Relaxed surfaces of Sr2PdAl2 (C2/c)

Miller indices refer to the conventional cell with roughly a = 9.8 Å, b = 7.5 Å, c = 7.6 Å, beta = 101.7°. A slab's termination, or an adsorbate's site, needn't be the most stable one. Unless it was free, the lattice is the bulk crystal's, which may come from another functional.

A (110) slab with O added as an adsorbate (8 Al, 1 O, 4 Pd and 8 Sr atoms), relaxed in RPBE with the first 12 atoms held:
21
Lattice="6.2431 0 0 -1.246 7.604 0 0 0 25.5724" pbc="T T F"
Sr 1.558 2.325 6.569
Sr 0.186 5.962 7.131
Al 4.534 0.209 7.308
Al 4.604 3.04 7.767
Pd 3.371 5.295 7.762
Pd 3.126 1.395 9.116
Al 2.177 3.788 9.513
Al 2.261 6.518 9.798
Sr 0.085 1.011 10.094
Sr 5.247 4.75 10.727
Sr 3.103 1.358 12.345
Sr 2.021 5.097 12.978
Al 4.944 7.163 13.267
Al -0.015 2.316 13.454
Pd 5.112 4.644 13.938
Al 3.95 2.846 15.279
Pd 5.366 0.799 15.379
Al 3.841 5.896 15.741
O 2.066 5.615 15.891
Sr 2.153 0.051 16.047
Sr 0.751 3.755 16.438

A (110) slab with O added as an adsorbate (8 Al, 1 O, 4 Pd and 8 Sr atoms), relaxed in RPBE with the first 12 atoms held:
21
Lattice="6.2431 0 0 -1.246 7.604 0 0 0 25.5724" pbc="T T F"
Sr 1.558 2.325 6.569
Sr 0.186 5.962 7.131
Al 4.534 0.209 7.308
Al 4.604 3.04 7.767
Pd 3.371 5.295 7.762
Pd 3.126 1.395 9.116
Al 2.177 3.788 9.513
Al 2.261 6.518 9.798
Sr 0.085 1.011 10.094
Sr 5.247 4.75 10.727
Sr 3.103 1.358 12.345
Sr 2.021 5.097 12.978
Al 4.921 7.084 13.252
Al -0.055 2.234 13.64
Pd 5.138 4.549 13.803
Pd 4.804 0.639 15.111
Al 3.708 2.964 15.264
Al 4.093 5.816 15.845
Sr 1.778 0.11 16.118
Sr 0.459 3.916 16.653
O -0.71 5.872 16.936

A (110) slab (8 Al, 4 Pd and 8 Sr atoms), relaxed in RPBE with the first 12 atoms held:
20
Lattice="6.2431 0 0 -1.246 7.604 0 0 0 25.5724" pbc="T T F"
Sr 1.558 2.325 6.569
Sr 0.186 5.962 7.131
Al 4.534 0.209 7.308
Al 4.604 3.04 7.767
Pd 3.371 5.295 7.762
Pd 3.126 1.395 9.116
Al 2.177 3.788 9.513
Al 2.261 6.518 9.798
Sr 0.085 1.011 10.094
Sr 5.247 4.75 10.727
Sr 3.103 1.358 12.345
Sr 2.021 5.097 12.978
Al 4.85 7.186 13.276
Al -0.07 2.32 13.562
Pd 5.223 4.705 13.96
Pd 4.968 0.805 15.296
Al 3.745 3.066 15.326
Al 3.811 5.897 15.768
Sr 1.913 0.153 15.942
Sr 0.556 3.795 16.513
